Relaxed structures from a DFT study of atomic C adsorbed on Ir(211)

They can include metastable forms and reference structures, such as a clean host or a free molecule. Learned potentials proposed many of the starting structures, and made any amorphous part.

A slab (CIr72), relaxed in rev-vdW-DF2 with the first 36 atoms held:
73
Lattice="10.5678 0 0 -2.1136 10.3543 0 0 0 22.5" pbc="T T F"
Ir 9.511 0.863 6
Ir 7.397 2.589 6
Ir 5.284 4.314 6
Ir 3.17 6.04 6
Ir 1.057 7.766 6
Ir -1.057 9.492 6
Ir 3.523 0 6.788
Ir 1.409 1.726 6.788
Ir -0.705 3.451 6.788
Ir 7.75 5.177 6.788
Ir 5.636 6.903 6.788
Ir 3.523 8.629 6.788
Ir 5.988 0.863 7.575
Ir 3.875 2.589 7.575
Ir 1.761 4.314 7.575
Ir -0.352 6.04 7.575
Ir 8.102 7.766 7.575
Ir 5.988 9.492 7.575
Ir 0 0 8.363
Ir 8.454 1.726 8.363
Ir 6.341 3.451 8.363
Ir 4.227 5.177 8.363
Ir 2.114 6.903 8.363
Ir 0 8.629 8.363
Ir 2.466 0.863 9.151
Ir 0.352 2.589 9.151
Ir 8.806 4.314 9.151
Ir 6.693 6.04 9.151
Ir 4.579 7.766 9.151
Ir 2.466 9.492 9.151
Ir 7.045 0 9.938
Ir 4.932 1.726 9.938
Ir 2.818 3.451 9.938
Ir 0.705 5.177 9.938
Ir -1.409 6.903 9.938
Ir 7.045 8.629 9.938
Ir 9.503 0.853 10.709
Ir 7.386 2.57 10.714
Ir 5.267 4.293 10.717
Ir 3.157 6.024 10.721
Ir 1.039 7.745 10.717
Ir -1.073 9.476 10.714
Ir 7.727 5.149 11.448
Ir 1.386 10.326 11.448
Ir 1.39 1.704 11.454
Ir 9.846 3.428 11.454
Ir 5.618 6.886 11.476
Ir 3.51 8.608 11.476
Ir 6.001 9.507 12.245
Ir 5.999 0.849 12.264
Ir 3.877 2.596 12.256
Ir 1.762 4.315 12.252
Ir -0.345 6.044 12.256
Ir 8.086 7.773 12.264
Ir 10.565 0.011 13.134
Ir 8.466 1.724 13.133
Ir 6.343 3.442 13.135
Ir -0.009 8.629 13.135
Ir 4.233 5.161 13.164
Ir 2.097 6.905 13.164
Ir 2.449 0.855 13.776
Ir 0.346 2.581 13.779
Ir 8.803 4.297 13.776
Ir 6.708 5.975 13.765
Ir 4.506 7.675 13.813
Ir 2.399 9.493 13.765
Ir 4.849 1.666 14.509
Ir 2.759 3.382 14.502
Ir 0.648 5.105 14.502
Ir 9.117 6.81 14.509
Ir 6.978 0.096 14.576
Ir 7.152 8.582 14.576
C 5.36 8.722 15.239

A slab (CIr72), relaxed in rev-vdW-DF2 with the first 36 atoms held:
73
Lattice="10.5678 0 0 -2.1136 10.3543 0 0 0 22.5" pbc="T T F"
Ir 9.511 0.863 6
Ir 7.397 2.589 6
Ir 5.284 4.314 6
Ir 3.17 6.04 6
Ir 1.057 7.766 6
Ir -1.057 9.492 6
Ir 3.523 0 6.788
Ir 1.409 1.726 6.788
Ir -0.705 3.451 6.788
Ir 7.75 5.177 6.788
Ir 5.636 6.903 6.788
Ir 3.523 8.629 6.788
Ir 5.988 0.863 7.575
Ir 3.875 2.589 7.575
Ir 1.761 4.314 7.575
Ir -0.352 6.04 7.575
Ir 8.102 7.766 7.575
Ir 5.988 9.492 7.575
Ir 0 0 8.363
Ir 8.454 1.726 8.363
Ir 6.341 3.451 8.363
Ir 4.227 5.177 8.363
Ir 2.114 6.903 8.363
Ir 0 8.629 8.363
Ir 2.466 0.863 9.151
Ir 0.352 2.589 9.151
Ir 8.806 4.314 9.151
Ir 6.693 6.04 9.151
Ir 4.579 7.766 9.151
Ir 2.466 9.492 9.151
Ir 7.045 0 9.938
Ir 4.932 1.726 9.938
Ir 2.818 3.451 9.938
Ir 0.705 5.177 9.938
Ir -1.409 6.903 9.938
Ir 7.045 8.629 9.938
Ir 9.491 0.838 10.716
Ir 7.384 2.57 10.718
Ir 5.268 4.299 10.72
Ir 3.158 6.026 10.701
Ir 1.045 7.747 10.72
Ir -1.072 9.475 10.718
Ir 7.732 5.152 11.45
Ir 1.388 10.332 11.45
Ir 1.382 1.698 11.462
Ir 9.842 3.419 11.462
Ir 5.607 6.87 11.467
Ir 3.496 8.594 11.467
Ir 3.877 2.586 12.248
Ir 1.742 4.29 12.204
Ir -0.355 6.041 12.248
Ir 5.992 0.873 12.255
Ir 8.111 7.771 12.255
Ir 5.994 9.498 12.257
Ir 0.007 0.001 13.148
Ir 8.454 1.733 13.149
Ir 6.327 3.463 13.134
Ir 0.014 8.618 13.134
Ir 4.261 5.209 13.216
Ir 2.138 6.944 13.215
Ir 2.444 0.833 13.77
Ir 0.325 2.555 13.787
Ir 8.782 4.287 13.77
Ir 6.718 6.038 13.789
Ir 4.623 7.821 13.803
Ir 2.46 9.515 13.789
Ir 4.857 1.669 14.5
Ir 2.797 3.362 14.547
Ir 0.623 5.138 14.547
C 2.619 5.365 14.459
Ir 9.118 6.82 14.499
Ir 7.028 8.572 14.505
Ir 4.88 10.327 14.505

A slab (CIr72), relaxed in rev-vdW-DF2 with the first 36 atoms held:
73
Lattice="10.5678 0 0 -2.1136 10.3543 0 0 0 22.5" pbc="T T F"
Ir 9.511 0.863 6
Ir 7.397 2.589 6
Ir 5.284 4.314 6
Ir 3.17 6.04 6
Ir 1.057 7.766 6
Ir -1.057 9.492 6
Ir 3.523 0 6.788
Ir 1.409 1.726 6.788
Ir -0.705 3.451 6.788
Ir 7.75 5.177 6.788
Ir 5.636 6.903 6.788
Ir 3.523 8.629 6.788
Ir 5.988 0.863 7.575
Ir 3.875 2.589 7.575
Ir 1.761 4.314 7.575
Ir -0.352 6.04 7.575
Ir 8.102 7.766 7.575
Ir 5.988 9.492 7.575
Ir 0 0 8.363
Ir 8.454 1.726 8.363
Ir 6.341 3.451 8.363
Ir 4.227 5.177 8.363
Ir 2.114 6.903 8.363
Ir 0 8.629 8.363
Ir 2.466 0.863 9.151
Ir 0.352 2.589 9.151
Ir 8.806 4.314 9.151
Ir 6.693 6.04 9.151
Ir 4.579 7.766 9.151
Ir 2.466 9.492 9.151
Ir 7.045 0 9.938
Ir 4.932 1.726 9.938
Ir 2.818 3.451 9.938
Ir 0.705 5.177 9.938
Ir -1.409 6.903 9.938
Ir 7.045 8.629 9.938
Ir 9.494 0.842 10.722
Ir 7.378 2.571 10.713
Ir 5.269 4.294 10.718
Ir 3.156 6.022 10.72
Ir 1.04 7.747 10.718
Ir -1.07 9.469 10.713
Ir 1.386 1.696 11.458
Ir 9.839 3.423 11.458
Ir 7.729 5.154 11.455
Ir 5.617 6.883 11.462
Ir 3.507 8.606 11.462
Ir 1.391 10.329 11.455
Ir 6 0.86 12.269
Ir 3.881 2.598 12.259
Ir 1.767 4.321 12.254
Ir -0.344 6.048 12.259
Ir 8.097 7.776 12.269
Ir 5.993 9.497 12.261
Ir 0.001 0.001 13.119
Ir 8.455 1.726 13.119
Ir 6.342 3.448 13.139
Ir -0.004 8.629 13.14
Ir 4.232 5.182 13.155
Ir 2.117 6.909 13.155
Ir 2.452 0.854 13.776
Ir 0.349 2.585 13.778
Ir 8.801 4.3 13.776
Ir 6.681 6.01 13.767
Ir 4.557 7.739 13.774
Ir 2.438 9.474 13.767
Ir 4.86 1.659 14.507
Ir 2.759 3.38 14.5
Ir 0.646 5.105 14.5
Ir 9.107 6.82 14.507
Ir 6.935 0.038 14.618
Ir 7.105 8.528 14.618
C 6.129 9.663 15.698
